Relaxed crystal structures

YbOs2P2 (I4/mmm), relaxed in r2SCAN:
{"group": "I4/mmm", "cell": {"a": 4.07, "c": 9.494}, "sites": [["Yb", "2a", 0, 0, 0], ["Os", "4d", 0, 0.5, 0.25], ["P", "4e", 0, 0, 0.3723]]}

Yb2P (R-3m), relaxed in r2SCAN:
{"group": "R-3m", "cell": {"a": 4.02, "c": 19.147}, "sites": [["P", "3a", 0, 0, 0], ["Yb", "6c", 0, 0, 0.2532]]}

YbRu (Pm-3m), relaxed in r2SCAN:
{"group": "Pm-3m", "cell": {"a": 3.331}, "sites": [["Yb", "1a", 0, 0, 0], ["Ru", "1b", 0.5, 0.5, 0.5]]}

YbRu2As2 (I4/mmm), relaxed in r2SCAN:
{"group": "I4/mmm", "cell": {"a": 4.168, "c": 10.154}, "sites": [["Yb", "2a", 0, 0, 0], ["Ru", "4d", 0, 0.5, 0.25], ["As", "4e", 0, 0, 0.3697]]}

YbRu2Si2 (I4/mmm), relaxed in r2SCAN:
{"group": "I4/mmm", "cell": {"a": 4.167, "c": 9.524}, "sites": [["Yb", "2a", 0, 0, 0], ["Ru", "4d", 0, 0.5, 0.25], ["Si", "4e", 0, 0, 0.3664]]}

YbFeRuP2 (I-4m2), relaxed in r2SCAN:
{"group": "I-4m2", "cell": {"a": 3.913, "c": 9.586}, "sites": [["Yb", "2a", 0, 0, 0], ["Ru", "2c", 0, 0.5, 0.25], ["Fe", "2d", 0, 0.5, 0.75], ["P", "4e", 0, 0, 0.3717]]}

YbRu2SiP (I4mm), relaxed in r2SCAN:
{"group": "I4mm", "cell": {"a": 4.088, "c": 9.546}, "sites": [["Yb", "2a", 0, 0, 0], ["Ru", "4b", 0, 0.5, 0.2464], ["Si", "2a", 0, 0, 0.371], ["P", "2a", 0, 0, 0.6303]]}
